Relaxed surfaces of Sc2PS (R-3m)

Miller indices refer to the conventional cell with roughly a = 3.7 Å, c = 18.0 Å. A slab's termination, or an adsorbate's site, needn't be the most stable one. Unless it was free, the lattice is the bulk crystal's, which may come from another functional.

A (10-14) slab (6 P, 6 S and 12 Sc atoms), relaxed in PBEsol:
24
Lattice="3.676 0 0 0 7.3702 0 0 0 27.9633" pbc="T T F"
P 1.838 5.517 7.339
S 1.838 1.857 7.385
Sc 0 3.732 7.628
Sc 0 7.331 7.605
Sc 1.838 5.561 10.031
Sc 1.838 1.802 10.068
S 0 3.685 10.112
P 0 7.366 10.095
Sc 0 0.024 12.647
P 1.838 1.832 12.671
Sc 0 3.64 12.71
S 1.838 5.519 12.678
Sc 1.838 1.861 15.254
P 0 3.669 15.292
Sc 1.838 5.476 15.316
S 0 7.351 15.286
S 1.838 1.816 17.852
Sc 0 3.698 17.895
P 1.838 5.505 17.869
Sc 0 7.309 17.932
Sc 1.838 1.768 20.336
Sc 1.838 5.54 20.358
S 0 3.644 20.578
P 0 7.354 20.624
